Relaxed structures from a DFT study of P on Se's site in free-standing monolayer InSe

They can include metastable forms and reference structures, such as a clean host or a free molecule. Learned potentials proposed many of the starting structures, and made any amorphous part.

A slab (In72PSe71, charge +2, net moment 1 μB), relaxed in r2SCAN+rVV10:
144
Lattice="24.0428 0 0 -12.0214 20.8217 0 0 0 21" pbc="T T F"
Se 0.151 2.282 7.496
Se 4.198 2.3 7.48
Se -9.881 19.543 7.635
Se 2.006 5.92 7.659
Se -5.901 19.613 7.683
Se 8.107 2.316 7.766
Se 6.043 5.816 7.773
Se 10.058 5.793 7.837
Se 4.014 9.304 7.819
Se 8.025 9.271 7.836
Se 6.007 12.735 7.849
Se 10.009 12.715 7.838
Se 14.041 12.69 7.839
Se -7.957 16.113 7.76
Se -3.962 16.153 7.809
Se 7.976 16.177 7.83
Se 12.007 16.15 7.789
Se 9.898 19.616 7.829
Se -1.937 19.652 7.811
Se 12.094 2.321 7.873
Se 14.068 5.782 7.921
Se 12.04 9.248 7.871
Se 16.055 9.222 7.92
Se -0.013 9.255 7.883
Se -5.977 12.663 7.867
Se -1.995 12.69 7.881
Se 2.001 12.734 7.855
Se 0.023 16.186 7.855
Se 4.009 16.206 7.869
Se 2.043 19.681 7.894
Se 6.007 19.685 7.903
Se 16.131 2.334 7.992
Se 18.076 5.762 8.007
Se -3.974 9.165 7.971
Se 20.185 2.361 8.19
Se -1.964 5.654 8.17
In -11.933 20.738 8.637
In 2.222 3.509 8.676
In 4.129 0.033 8.838
In 6.071 3.466 8.973
In 4.028 6.969 9.027
In -5.973 17.33 9.028
In 14.075 17.256 8.986
In -3.956 20.817 9.03
In 12.04 0.005 9.141
In 10.065 3.48 9.107
In 8.041 6.951 9.087
In 2.013 10.428 9.126
In 6.023 10.422 9.116
In 10.027 10.406 9.128
In 12.029 13.836 9.099
In 16.053 13.832 9.108
In -3.994 13.867 9.136
In 0.002 13.88 9.142
In 4.006 13.884 9.133
In 8.011 13.866 9.127
In -1.987 17.346 9.104
In 10.004 17.269 9.078
In 2.004 17.353 9.149
In -1.602 3.269 9.163
In 14.058 3.477 9.199
In 12.036 6.943 9.156
In 16.035 6.94 9.233
In 0.093 6.97 9.16
In -5.991 10.382 9.193
In -1.992 10.408 9.2
In 14.034 10.398 9.157
In 6.004 17.344 9.151
In 4.009 20.82 9.219
In 7.967 20.785 9.235
In 18.064 3.506 9.341
In 20.032 6.912 9.328
P -0.464 2.63 11.435
In 2.043 3.619 11.439
In 23.866 0.027 11.475
In 4.024 0.075 11.619
In 7.987 0.011 11.815
In 5.944 3.471 11.767
In 3.997 6.954 11.822
In -6.026 17.378 11.813
In 13.998 17.351 11.776
In 11.981 0.007 11.928
In 9.969 3.481 11.892
In 8.005 6.946 11.873
In 0.031 6.991 11.944
In 11.991 6.951 11.944
In 1.997 10.431 11.914
In 6.005 10.412 11.903
In 10.005 10.416 11.917
In 14.004 10.429 11.945
In -4.024 13.907 11.921
In -0.014 13.894 11.929
In 3.994 13.88 11.919
In 8.005 13.878 11.915
In 12.012 13.866 11.886
In 16.005 13.908 11.895
In 5.982 17.339 11.941
In 9.988 17.308 11.865
In -2.026 17.364 11.89
In 1.977 17.352 11.936
In 13.956 3.482 11.984
In 15.976 6.972 12.024
In -2.015 10.441 11.984
In 17.998 10.46 11.98
In 3.96 20.814 12.005
In 7.911 20.796 12.012
In 17.896 3.539 12.117
In 19.915 7.023 12.102
Se -10.142 19.837 12.755
Se 3.812 2.344 12.93
In 21.828 3.569 12.883
Se -6.114 19.725 13.03
Se 10.089 19.723 13.032
Se 7.91 2.319 13.093
Se 2.002 5.672 13.071
Se 5.97 5.755 13.082
Se 12.031 16.228 13.11
Se -8.054 16.276 13.103
Se 11.939 2.314 13.214
Se 9.973 5.782 13.185
Se 3.992 9.224 13.156
Se 7.997 9.244 13.175
Se 0.01 9.274 13.24
Se 11.998 9.269 13.211
Se 1.992 12.73 13.202
Se 6.003 12.722 13.189
Se 10.015 12.739 13.187
Se -6.043 12.791 13.213
Se -2.023 12.764 13.224
Se 14.013 12.762 13.193
Se -4.059 16.245 13.154
Se -0.038 16.209 13.196
Se 3.986 16.188 13.209
Se 8.016 16.207 13.199
Se -2.077 19.682 13.157
Se 1.944 19.658 13.233
Se 15.928 2.298 13.314
Se 13.971 5.794 13.263
Se -4.036 9.344 13.306
Se 16 9.298 13.261
Se 5.959 19.626 13.293
Se 17.962 5.831 13.399
Se 19.792 2.211 13.52
Se -2.013 6.027 13.451

A slab (In72PSe71, net moment 1 μB), relaxed in r2SCAN+rVV10:
144
Lattice="24.0428 0 0 -12.0214 20.8217 0 0 0 21" pbc="T T F"
Se 4.013 2.31 7.843
Se 8.016 2.312 7.828
Se 12.019 2.312 7.822
Se 16.022 2.311 7.816
Se 20.032 2.312 7.829
Se -2.003 5.789 7.839
Se 2.003 5.789 7.84
Se 6.009 5.782 7.829
Se 10.016 5.783 7.825
Se 14.022 5.783 7.82
Se 18.03 5.785 7.818
Se 0 9.249 7.832
Se -4.008 9.257 7.819
Se 4.007 9.255 7.825
Se 8.013 9.252 7.824
Se 12.02 9.253 7.82
Se 16.027 9.254 7.818
Se -6.01 12.725 7.817
Se -2.004 12.724 7.823
Se 2.003 12.723 7.825
Se 6.008 12.723 7.821
Se 10.016 12.722 7.82
Se 14.024 12.723 7.819
Se -8.012 16.193 7.822
Se -4.008 16.196 7.825
Se -0.002 16.194 7.824
Se 4.005 16.193 7.824
Se 8.011 16.191 7.819
Se 12.021 16.195 7.822
Se -10.014 19.663 7.847
Se -6.014 19.667 7.836
Se -2.006 19.665 7.826
Se 2.001 19.663 7.822
Se 6.011 19.664 7.823
Se 10.016 19.662 7.838
Se 0.001 2.312 7.935
In 4.009 -0.002 9.125
In 8.014 0 9.106
In 12.02 0 9.1
In 16.025 -0.001 9.096
In 2.039 3.49 9.14
In 6.019 3.471 9.11
In 10.019 3.47 9.101
In 14.022 3.47 9.096
In 18.021 3.471 9.092
In 22.006 3.487 9.136
In 0.001 6.943 9.121
In 4.012 6.947 9.108
In 8.014 6.94 9.102
In 12.02 6.941 9.097
In 16.026 6.941 9.094
In 20.028 6.948 9.099
In -6.013 10.413 9.093
In -2.005 10.411 9.1
In 2.004 10.411 9.103
In 6.011 10.412 9.1
In 10.017 10.41 9.097
In 14.023 10.41 9.095
In -8.014 13.879 9.094
In -4.008 13.88 9.098
In -0.001 13.881 9.1
In 4.007 13.88 9.1
In 8.012 13.878 9.096
In 12.02 13.879 9.094
In -6.012 17.35 9.104
In 2.002 17.35 9.099
In 6.01 17.349 9.098
In 10.013 17.34 9.102
In 14.027 17.34 9.105
In -2.004 17.351 9.101
In 8.008 20.82 9.107
In 12.019 20.783 9.149
In 4.01 -0.001 11.909
In 8.017 0 11.892
In 12.022 0 11.886
In 16.026 0 11.882
In 2.02 3.48 11.948
In 6.026 3.474 11.894
In 10.022 3.47 11.887
In 14.02 3.47 11.882
In 18.013 3.475 11.876
In 22.02 3.48 11.943
In 0 6.94 11.906
In 8.018 6.942 11.888
In 12.021 6.941 11.883
In 16.024 6.943 11.88
In 4.018 6.954 11.893
In 20.023 6.954 11.884
In -6.014 10.414 11.879
In -2.007 10.413 11.885
In 2.006 10.414 11.889
In 6.014 10.414 11.886
In 10.019 10.409 11.883
In 14.024 10.41 11.881
In -8.012 13.876 11.88
In -4.008 13.88 11.884
In -0.001 13.882 11.886
In 4.006 13.881 11.886
In 8.012 13.875 11.882
In 12.021 13.875 11.88
In -6.01 17.347 11.89
In 6.01 17.346 11.884
In 10.013 17.335 11.886
In 14.03 17.333 11.888
In -2.003 17.351 11.887
In 2.002 17.351 11.885
In 8.014 20.819 11.892
In 12.024 20.804 11.957
P -0.002 2.316 12.889
Se 4.041 2.313 13.184
Se 8.026 2.313 13.17
Se 12.023 2.313 13.163
Se 16.019 2.313 13.158
Se 19.998 2.311 13.168
Se -2.023 5.814 13.176
Se 2.022 5.816 13.183
Se 6.017 5.788 13.168
Se 10.021 5.784 13.162
Se 14.024 5.784 13.157
Se 18.025 5.786 13.156
Se -4.015 9.265 13.162
Se -0.001 9.263 13.163
Se 4.013 9.267 13.167
Se 8.017 9.256 13.161
Se 12.023 9.254 13.159
Se 16.027 9.255 13.156
Se -6.011 12.723 13.159
Se -2.004 12.726 13.161
Se 2.003 12.728 13.163
Se 6.01 12.725 13.163
Se 10.018 12.722 13.158
Se 14.026 12.722 13.157
Se -8.008 16.181 13.165
Se -4.004 16.192 13.162
Se 0 16.195 13.162
Se 4.005 16.194 13.161
Se 8.006 16.183 13.162
Se 12.021 16.184 13.161
Se -9.999 19.63 13.181
Se 9.997 19.632 13.175
Se -6.003 19.659 13.17
Se -2 19.663 13.164
Se 2.004 19.665 13.159
Se 6.005 19.661 13.157

A slab (In72PSe71, net moment 1 μB), relaxed in r2SCAN+rVV10:
144
Lattice="24.0428 0 0 -12.0214 20.8217 0 0 0 21" pbc="T T F"
Se 4.153 2.286 7.422
Se -9.92 19.553 7.423
Se 0.106 2.253 7.517
Se 1.986 5.901 7.585
Se -5.941 19.626 7.605
Se 9.908 19.623 7.586
Se 8.089 2.317 7.658
Se 6.028 5.805 7.667
Se 10.055 5.789 7.721
Se 12.043 9.243 7.747
Se 4.008 9.287 7.712
Se 8.023 9.263 7.711
Se 1.996 12.725 7.739
Se 6.006 12.728 7.721
Se 10.015 12.714 7.712
Se 14.039 12.691 7.721
Se -7.979 16.129 7.658
Se -3.971 16.155 7.703
Se 0.017 16.186 7.743
Se 4.004 16.202 7.739
Se 7.987 16.179 7.713
Se 12.012 16.17 7.668
Se -1.95 19.655 7.703
Se 12.091 2.32 7.759
Se 14.078 5.778 7.813
Se -0.019 9.229 7.8
Se 16.061 9.212 7.812
Se -5.981 12.662 7.759
Se -1.997 12.678 7.784
Se 2.048 19.684 7.784
Se 6.023 19.694 7.801
Se 16.145 2.334 7.885
Se 18.097 5.747 7.904
Se -3.966 9.144 7.884
Se 20.23 2.36 8.157
Se -1.946 5.593 8.156
In 2.173 3.489 8.657
In 12.091 20.667 8.657
In -8.002 20.815 8.751
In 6.037 3.45 8.873
In 4.003 6.946 8.932
In -9.987 17.34 8.873
In -5.993 17.333 8.922
In 10.012 17.354 8.932
In -3.982 20.817 8.923
In 12.039 0.001 9.026
In 10.055 3.472 8.99
In 8.028 6.942 8.969
In 12.039 6.937 9.034
In 2.007 10.415 9.018
In 6.018 10.416 8.993
In 10.026 10.407 8.998
In 14.038 10.398 9.034
In -7.997 13.85 8.99
In -3.999 13.866 9.026
In 0.002 13.876 9.03
In 4.006 13.882 9.005
In 8.014 13.874 8.994
In 12.028 13.87 8.969
In -1.995 17.347 8.992
In 6.009 17.347 9.019
In 2.009 17.353 9.03
In 16.053 -0.001 9.115
In 14.071 3.465 9.085
In 0.092 6.947 9.124
In 16.065 6.92 9.126
In -5.982 10.375 9.084
In -1.99 10.391 9.114
In 8.055 20.74 9.125
In -1.585 3.229 9.286
In 18.094 3.487 9.261
In 20.053 6.88 9.26
In 23.926 0.019 11.411
In 1.929 3.563 11.411
In 3.938 0.041 11.541
P -0.495 2.6 11.556
In 7.974 0.014 11.705
In 5.91 3.462 11.662
In 3.969 6.932 11.724
In -10.06 17.444 11.663
In -6.042 17.38 11.705
In 10.007 17.389 11.724
In 11.988 0.005 11.811
In 9.964 3.475 11.774
In 7.995 6.94 11.752
In 11.999 6.946 11.818
In 1.996 10.431 11.803
In 6.003 10.41 11.777
In 10.007 10.418 11.784
In 14.009 10.429 11.818
In -4.027 13.908 11.81
In -0.011 13.894 11.815
In 4 13.886 11.79
In 8.012 13.889 11.778
In 12.014 13.899 11.753
In 15.998 13.927 11.774
In 5.99 17.349 11.804
In -2.03 17.367 11.777
In 1.987 17.356 11.816
In 16.013 0.002 11.899
In 13.979 3.468 11.868
In -0.007 6.96 11.91
In 16.013 6.95 11.915
In -2.012 10.424 11.898
In -6.031 10.453 11.867
In 7.994 20.82 11.911
In 17.986 3.507 12.034
In 19.982 6.964 12.033
Se 3.813 2.332 12.833
Se -10.13 19.825 12.833
Se -6.118 19.727 12.909
Se 7.908 2.324 12.978
Se 2.013 5.676 13.003
Se 5.973 5.755 12.972
Se 4 9.228 13.037
Se 8.002 9.245 13.047
Se 10.02 12.741 13.047
Se -4.06 16.247 13.04
Se 8.034 16.214 13.038
Se 12.028 16.243 12.973
Se -8.076 16.283 12.978
Se -2.074 19.686 13.04
Se 10.116 19.712 13.003
Se 11.94 2.315 13.091
Se 9.976 5.782 13.059
Se 13.976 5.791 13.134
Se 0.03 9.302 13.146
Se 11.999 9.268 13.082
Se 15.998 9.294 13.134
Se 2.004 12.741 13.081
Se 6.01 12.726 13.055
Se -6.052 12.796 13.091
Se -2.022 12.772 13.109
Se 14.006 12.763 13.059
Se -0.034 16.215 13.076
Se 3.993 16.187 13.082
Se 5.985 19.616 13.147
Se 1.953 19.658 13.11
Se 15.935 2.303 13.198
Se -4.044 9.341 13.197
Se 17.968 5.822 13.302
Se 19.813 2.184 13.382
Se -2.002 6.044 13.382
In -1.846 3.381 13.578

A slab (In72PSe71, charge +1), relaxed in r2SCAN+rVV10:
144
Lattice="24.0428 0 0 -12.0214 20.8217 0 0 0 21" pbc="T T F"
Se 4.185 2.276 7.521
Se -9.896 19.53 7.522
Se 0.154 2.226 7.563
Se 2.001 5.907 7.68
Se -5.927 19.618 7.716
Se 9.911 19.607 7.68
Se 8.102 2.313 7.772
Se 6.037 5.804 7.782
Se 10.056 5.788 7.841
Se 4.012 9.291 7.829
Se 8.024 9.263 7.833
Se 6.007 12.727 7.844
Se 10.015 12.712 7.833
Se 14.041 12.69 7.841
Se -7.969 16.12 7.771
Se -3.966 16.152 7.82
Se 7.985 16.173 7.83
Se 12.017 16.163 7.781
Se -1.945 19.652 7.82
Se 12.094 2.317 7.878
Se 14.074 5.777 7.928
Se -0.014 9.24 7.905
Se 12.042 9.243 7.868
Se 16.059 9.216 7.928
Se -5.977 12.661 7.878
Se -1.994 12.683 7.895
Se 2 12.725 7.863
Se 0.021 16.183 7.861
Se 4.005 16.198 7.862
Se 2.045 19.679 7.896
Se 6.017 19.685 7.904
Se 16.138 2.332 7.99
Se 18.089 5.752 8.022
Se -3.968 9.151 7.991
Se 20.216 2.355 8.236
Se -1.948 5.609 8.236
In 2.206 3.488 8.714
In 12.108 20.64 8.714
In -7.984 20.805 8.854
In 6.059 3.451 8.987
In 4.022 6.953 9.042
In -9.976 17.319 8.987
In -5.987 17.327 9.04
In 10.015 17.334 9.042
In -3.973 20.814 9.04
In 12.04 -0.002 9.145
In 10.059 3.473 9.111
In 8.035 6.944 9.09
In 2.014 10.419 9.137
In 6.024 10.418 9.117
In 10.026 10.407 9.122
In -7.995 13.845 9.11
In -3.996 13.867 9.145
In 0.004 13.878 9.15
In 4.011 13.88 9.131
In 8.016 13.868 9.117
In 12.029 13.863 9.09
In -1.991 17.345 9.111
In 6.01 17.339 9.136
In 2.009 17.35 9.15
In 14.065 3.467 9.2
In 12.035 6.94 9.155
In 16.046 6.931 9.239
In 0.099 6.953 9.193
In -5.988 10.379 9.2
In -1.988 10.401 9.216
In 14.033 10.401 9.155
In 8.054 20.73 9.193
In 4.024 20.815 9.216
In -1.56 3.215 9.254
In 18.08 3.484 9.348
In 20.048 6.893 9.348
P -0.435 2.566 11.527
In 2.014 3.611 11.474
In 11.905 20.743 11.474
In 3.947 0.036 11.644
In 7.978 0.011 11.823
In 5.932 3.461 11.778
In 3.994 6.947 11.836
In -10.048 17.424 11.777
In -6.037 17.378 11.822
In 10.007 17.361 11.836
In 11.986 0.002 11.93
In 9.966 3.476 11.895
In 8 6.942 11.875
In 11.99 6.95 11.941
In 2.004 10.433 11.924
In 6.009 10.413 11.902
In 10.006 10.418 11.909
In 14.002 10.434 11.941
In -4.026 13.912 11.93
In -0.01 13.897 11.935
In 4.003 13.885 11.917
In 8.012 13.883 11.902
In 12.013 13.894 11.874
In 15.999 13.924 11.895
In 5.992 17.342 11.924
In -2.026 17.366 11.897
In 1.986 17.353 11.935
In 13.963 3.474 11.985
In 0.036 6.992 11.978
In 15.98 6.969 12.028
In -2.012 10.442 12
In 17.998 10.464 11.985
In 3.977 20.815 11.999
In 7.988 20.765 11.977
In 17.904 3.532 12.119
In 19.919 7.021 12.12
Se 3.814 2.333 12.934
In 21.861 3.574 12.905
Se -10.131 19.823 12.933
Se -6.121 19.729 13.025
Se 7.913 2.319 13.102
Se 2.009 5.68 13.103
Se 5.973 5.752 13.093
Se 12.031 16.244 13.093
Se -8.069 16.28 13.102
Se 10.111 19.713 13.103
Se 11.942 2.312 13.214
Se 9.974 5.781 13.185
Se 4 9.228 13.164
Se 8.002 9.244 13.174
Se 11.998 9.268 13.208
Se 2.001 12.736 13.206
Se 6.011 12.725 13.185
Se 10.021 12.742 13.174
Se -6.049 12.795 13.214
Se -2.021 12.77 13.231
Se 14.006 12.765 13.184
Se -4.058 16.247 13.161
Se -0.031 16.214 13.2
Se 3.996 16.192 13.206
Se 8.035 16.215 13.162
Se -2.073 19.684 13.162
Se 1.956 19.658 13.231
Se 15.93 2.295 13.318
Se 13.971 5.791 13.26
Se -4.039 9.349 13.318
Se 0.016 9.288 13.259
Se 15.996 9.299 13.261
Se 5.99 19.636 13.259
Se 17.959 5.827 13.408
Se 19.809 2.2 13.477
Se -2.018 6.039 13.479

A slab (In72PSe71, charge +1), relaxed in r2SCAN+rVV10:
144
Lattice="24.0428 0 0 -12.0214 20.8217 0 0 0 21" pbc="T T F"
Se 8.024 2.309 7.823
Se 12.02 2.311 7.826
Se 16.017 2.309 7.821
Se 6.02 5.788 7.817
Se 10.02 5.783 7.827
Se 14.021 5.783 7.826
Se 18.022 5.79 7.814
Se -4.009 9.265 7.821
Se -0.001 9.267 7.822
Se 4.009 9.265 7.822
Se 8.016 9.255 7.826
Se 12.021 9.253 7.822
Se 16.027 9.256 7.825
Se -6.009 12.725 7.824
Se -2.004 12.726 7.828
Se 2.002 12.726 7.828
Se 6.008 12.724 7.825
Se 10.016 12.721 7.826
Se 14.026 12.721 7.826
Se -8.006 16.187 7.822
Se -4.006 16.194 7.829
Se -0.001 16.194 7.823
Se 4.004 16.194 7.828
Se 8.005 16.187 7.821
Se 12.022 16.182 7.815
Se -6 19.658 7.823
Se -2.004 19.663 7.829
Se 2.001 19.663 7.828
Se 5.997 19.657 7.82
Se 4.034 2.305 7.875
Se 20.009 2.305 7.877
Se -2.01 5.81 7.877
Se 2.01 5.811 7.874
Se -9.999 19.646 7.883
Se 9.998 19.645 7.882
Se 0.001 2.314 8.003
In 8.024 -0.001 9.108
In 12.02 0 9.105
In 16.017 -0.002 9.106
In 2.068 3.508 9.113
In 6.062 3.494 9.113
In 10.026 3.472 9.104
In 14.015 3.472 9.103
In 17.979 3.495 9.11
In 21.977 3.506 9.114
In 8.026 6.946 9.103
In 12.021 6.944 9.103
In 16.016 6.947 9.101
In 0.001 6.99 9.128
In 4.054 6.973 9.112
In 19.988 6.974 9.111
In -2.009 10.42 9.106
In 2.008 10.42 9.106
In 6.017 10.416 9.103
In 10.022 10.407 9.103
In 14.021 10.408 9.102
In 18.025 10.417 9.101
In -4.008 13.88 9.104
In -0.001 13.885 9.104
In 4.006 13.88 9.103
In 8.012 13.871 9.102
In 12.021 13.866 9.102
In 16.03 13.872 9.102
In -6.005 17.342 9.107
In -2.001 17.349 9.104
In 1.999 17.349 9.104
In 6.004 17.341 9.106
In 10.013 17.29 9.112
In 14.03 17.292 9.113
In -7.971 20.798 9.131
In 7.967 20.796 9.127
In 12.021 20.753 9.118
In 8.025 -0.002 11.895
In 12.021 -0.001 11.89
In 16.017 -0.002 11.893
In 6.065 3.494 11.892
In 10.028 3.472 11.891
In 14.014 3.472 11.889
In 17.975 3.495 11.888
In 8.027 6.948 11.891
In 12.021 6.944 11.889
In 16.015 6.948 11.889
In 0 6.982 11.906
In 4.055 6.976 11.89
In 19.985 6.976 11.889
In -2.009 10.42 11.893
In 2.008 10.42 11.893
In 6.017 10.418 11.889
In 10.022 10.407 11.888
In 14.021 10.408 11.888
In 18.024 10.418 11.888
In -4.007 13.88 11.889
In -0.001 13.885 11.888
In 4.006 13.88 11.888
In 8.011 13.87 11.889
In 12.021 13.865 11.89
In 16.031 13.87 11.889
In -6.005 17.341 11.894
In -2 17.348 11.889
In 1.999 17.348 11.888
In 6.004 17.341 11.893
In 10.011 17.287 11.89
In 14.031 17.287 11.891
In -7.977 20.801 11.908
In 7.975 20.799 11.905
In 2.053 3.498 11.954
In 21.989 3.497 11.956
In 12.021 20.768 11.964
P 0 2.315 12.734
Se 19.984 2.311 13.146
Se -2.029 5.826 13.146
Se 2.027 5.826 13.149
Se -9.992 19.62 13.146
Se 9.99 19.62 13.145
Se 4.055 2.312 13.15
Se 8.031 2.309 13.177
Se 12.021 2.31 13.168
Se 16.01 2.309 13.175
Se 6.026 5.793 13.181
Se 10.022 5.783 13.166
Se 14.021 5.783 13.165
Se 18.016 5.792 13.18
Se -4.014 9.271 13.175
Se -0.001 9.275 13.183
Se 4.012 9.271 13.175
Se 8.016 9.257 13.166
Se 12.022 9.253 13.169
Se 16.026 9.257 13.164
Se -6.009 12.724 13.167
Se -2.004 12.728 13.166
Se 2.002 12.728 13.166
Se 6.008 12.725 13.167
Se 10.015 12.72 13.165
Se 14.027 12.72 13.165
Se -8.002 16.179 13.176
Se -4.003 16.192 13.167
Se 0 16.194 13.169
Se 4.002 16.192 13.165
Se 8.001 16.18 13.175
Se 12.021 16.175 13.183
Se -5.992 19.652 13.186
Se -2 19.661 13.167
Se 2 19.661 13.166
Se 5.99 19.652 13.184

A slab (In72PSe71, net moment 1 μB), relaxed in HSE06:
144
Lattice="24.2335 0 0 -12.1167 20.9868 0 0 0 21" pbc="T T F"
Se 4.043 2.329 7.849
Se 8.08 2.331 7.837
Se 12.118 2.331 7.836
Se 16.154 2.33 7.841
Se 2.019 5.836 7.849
Se 6.058 5.83 7.838
Se 10.098 5.829 7.834
Se 14.137 5.829 7.837
Se 18.176 5.829 7.843
Se -4.039 9.33 7.84
Se 0 9.325 7.848
Se 4.039 9.33 7.838
Se 8.078 9.328 7.834
Se 12.117 9.327 7.833
Se 16.156 9.327 7.837
Se -6.057 12.826 7.837
Se -2.019 12.825 7.841
Se 2.019 12.825 7.84
Se 6.057 12.826 7.836
Se 10.097 12.826 7.836
Se 14.137 12.825 7.836
Se -8.076 16.322 7.838
Se -4.039 16.323 7.84
Se 0 16.323 7.84
Se 4.039 16.324 7.842
Se 8.076 16.322 7.84
Se 12.116 16.323 7.841
Se -6.06 19.822 7.845
Se -2.019 19.821 7.84
Se 2.021 19.821 7.842
Se 0 2.332 7.924
Se 20.19 2.329 7.854
Se -2.02 5.835 7.853
Se -10.094 19.818 7.852
Se 6.06 19.822 7.85
Se 10.093 19.819 7.854
In 4.04 -0.001 9.107
In 8.079 0 9.094
In 12.117 0 9.093
In 16.154 0.001 9.099
In 20.193 -0.001 9.112
In 2.046 3.514 9.122
In 6.065 3.499 9.094
In 10.099 3.498 9.089
In 14.134 3.498 9.092
In 18.168 3.499 9.1
In 22.189 3.513 9.126
In -4.043 7.001 9.099
In 0 6.998 9.109
In 4.043 7.001 9.095
In 8.079 6.996 9.088
In 12.117 6.996 9.088
In 16.154 6.997 9.092
In -6.06 10.495 9.092
In -2.021 10.495 9.097
In 2.021 10.495 9.096
In 6.06 10.495 9.09
In 10.098 10.493 9.088
In 14.136 10.493 9.089
In -8.077 13.989 9.091
In -4.039 13.991 9.093
In 0 13.992 9.094
In 4.039 13.991 9.093
In 8.077 13.989 9.091
In 12.117 13.989 9.091
In -10.095 17.482 9.097
In -6.059 17.488 9.095
In -2.019 17.489 9.093
In 2.019 17.489 9.095
In 6.058 17.487 9.099
In 10.095 17.482 9.099
In 12.116 20.958 9.127
In 4.041 0 11.906
In 8.081 0.001 11.893
In 12.117 0 11.892
In 16.153 0 11.898
In 20.194 0 11.911
In 2.045 3.513 11.943
In 6.074 3.501 11.892
In 10.102 3.498 11.888
In 14.132 3.498 11.891
In 18.159 3.501 11.898
In 22.188 3.513 11.947
In 0.001 6.996 11.909
In 4.049 7.007 11.893
In 8.082 6.998 11.887
In 12.117 6.997 11.887
In 16.152 6.998 11.891
In 20.184 7.008 11.897
In -6.061 10.497 11.891
In -2.021 10.496 11.896
In 2.022 10.495 11.895
In 6.061 10.497 11.889
In 10.098 10.493 11.887
In 14.135 10.493 11.888
In -8.076 13.987 11.89
In -4.039 13.991 11.892
In 0 13.992 11.893
In 4.039 13.991 11.893
In 8.076 13.987 11.89
In 12.117 13.987 11.89
In -6.058 17.486 11.894
In -2.019 17.489 11.892
In 2.019 17.489 11.894
In 6.058 17.486 11.898
In 10.093 17.475 11.897
In 14.141 17.473 11.895
In 12.118 20.959 11.949
P 0.001 2.334 12.844
Se 8.089 2.332 13.147
Se 12.116 2.332 13.146
Se 6.065 5.833 13.145
Se 10.099 5.83 13.141
Se 14.133 5.831 13.144
Se 18.168 5.834 13.15
Se 4.045 9.337 13.148
Se 8.08 9.329 13.142
Se 12.117 9.327 13.142
Se 16.153 9.329 13.144
Se -6.058 12.826 13.147
Se -2.019 12.828 13.148
Se 2.019 12.828 13.147
Se 6.058 12.825 13.146
Se 10.097 12.822 13.143
Se 14.137 12.823 13.143
Se -8.072 16.313 13.149
Se -4.037 16.322 13.147
Se 0 16.323 13.148
Se 4.036 16.321 13.148
Se 12.117 16.314 13.148
Se -6.052 19.817 13.149
Se -2.018 19.82 13.146
Se 2.017 19.82 13.148
Se 4.072 2.332 13.162
Se 16.143 2.332 13.152
Se 20.161 2.332 13.167
Se -2.035 5.859 13.165
Se 2.036 5.858 13.163
Se -4.045 9.338 13.151
Se 0 9.334 13.15
Se 8.073 16.312 13.151
Se -10.079 19.792 13.162
Se 6.052 19.817 13.153
Se 10.081 19.792 13.165
